Relaxed structures: I41/a BaMoO4(001) on Cmce Bi2TeO6(010)

1 cell of BaMoO4(001) on 1 of Bi2TeO6(010), with [010] along [100]; the film is strained by −3.9% and −4.0% in the plane and +3.7% along its normal. The learned potential PET-MAD placed the film on the substrate, for up to three pairs of terminations. DFT then relaxed up to 6 Å on each side of the interface, with the rest of the substrate held and the rest of the film rigid, and the same atoms of each slab alone.

The interface (6 Ba, 12 Bi, 6 Mo, 60 O and 6 Te atoms), relaxed in r2SCAN+rVV10:
90
Lattice="5.362 0 0 0 5.3732 0 0 0 57.6" pbc="T T F"
O 1.271 0.973 6.611
O 3.954 1.718 6.609
Bi 2.907 0.309 7.66
Bi 0.225 2.377 7.668
O 5.21 0.562 8.933
O 2.529 2.119 8.936
O 4.227 3.772 10.252
O 1.545 4.286 10.251
Te 5.325 0.004 10.742
Te 2.643 2.679 10.743
O 3.744 1.099 11.209
O 1.063 1.587 11.206
O 2.681 3.08 12.579
O 0 4.98 12.579
Bi 0 2.739 13.594
Bi 2.681 5.321 13.594
O 1.341 1.343 14.899
O 4.021 1.343 14.899
O 1.341 4.03 14.861
O 4.021 4.03 14.861
Bi 0 0.052 16.167
Bi 2.681 2.635 16.167
O 2.681 0.393 17.181
O 0 2.293 17.181
O 1.341 4.03 18.561
O 4.021 4.03 18.561
Te 2.681 0 19.003
Te 0 2.687 19.003
O 1.341 1.343 19.445
O 4.021 1.343 19.445
O 0 3.08 20.825
O 2.681 4.98 20.825
Bi 2.681 2.739 21.839
Bi 0 5.321 21.839
O 1.341 1.343 23.145
O 4.021 1.343 23.145
O 1.341 4.03 23.107
O 4.021 4.03 23.107
Bi 2.681 0.052 24.413
Bi 0 2.635 24.413
O 0 0.393 25.427
O 2.681 2.293 25.427
O 4.273 3.81 26.767
O 1.591 4.256 26.787
Te 2.713 2.7 27.247
Te 0.027 5.362 27.256
O 3.83 1.108 27.745
O 1.158 1.583 27.751
O 2.859 3.295 29.02
O 0.143 4.784 29.045
Bi 2.311 5.101 30.244
Bi 4.984 2.917 30.422
O 1.444 3.491 31.223
O 4.008 4.5 31.358
O 4.77 2.239 32.728
O 1.402 0.312 32.773
Ba 2.695 3.563 33.621
Mo 0.171 1.046 33.8
O 4.222 0.116 34.529
O 1.077 1.9 35.045
O 1.28 4.464 35.789
O 4.077 3.03 35.995
Ba 2.83 0.914 36.913
Mo 0.124 3.655 36.872
O 0.896 2.434 37.909
O 4.86 4.943 37.905
O 3.574 2.431 39.119
O 2.178 4.945 39.123
Ba 0.192 0.998 40.15
Mo 2.873 3.685 40.148
O 1.617 2.986 41.176
O 4.128 4.384 41.177
O 1.618 0.298 42.397
O 4.129 1.699 42.392
Mo 2.875 1 43.422
Ba 0.193 3.684 43.423
O 2.179 2.257 44.449
O 3.577 5.121 44.453
O 4.859 2.258 45.667
O 0.893 5.117 45.663
Mo 0.195 1 46.69
Ba 2.875 3.688 46.693
O 4.279 0.33 47.709
O 1.476 1.669 47.707
O 4.233 2.994 48.948
O 1.524 4.375 48.956
Mo 0.194 3.685 49.918
Ba 2.876 1.002 49.985
O 0.852 2.416 50.932
O 4.891 4.951 50.931

The strained slab of I41/a BaMoO4(001) alone (6 Ba, 6 Mo and 24 O atoms), relaxed in r2SCAN+rVV10:
36
Lattice="5.362 0 0 0 5.3732 0 0 0 32" pbc="T T F"
O 4.756 1.995 6.893
O 0.738 4.863 6.934
Ba 3.003 3.719 7.815
Mo 0.244 0.858 7.916
O 1.704 1.594 8.64
O 4.446 0.202 9.094
O 4.377 2.944 10.037
O 1.574 4.3 10.099
Ba 2.884 1.024 11.094
Mo 0.227 3.696 11.082
O 0.898 2.433 12.113
O 4.863 4.942 12.11
O 3.576 2.43 13.324
O 2.181 4.944 13.328
Ba 0.195 0.997 14.354
Mo 2.876 3.684 14.353
O 1.619 2.985 15.38
O 4.131 4.383 15.381
O 1.62 0.297 16.602
O 4.131 1.698 16.596
Mo 2.878 0.999 17.626
Ba 0.195 3.683 17.627
O 2.182 2.256 18.654
O 3.58 5.12 18.657
O 4.862 2.257 19.872
O 0.895 5.117 19.868
Mo 0.198 0.999 20.894
Ba 2.877 3.687 20.898
O 4.281 0.329 21.913
O 1.478 1.668 21.911
O 4.236 2.993 23.153
O 1.526 4.374 23.16
Mo 0.197 3.684 24.122
Ba 2.878 1.001 24.189
O 0.855 2.415 25.137
O 4.894 4.95 25.136
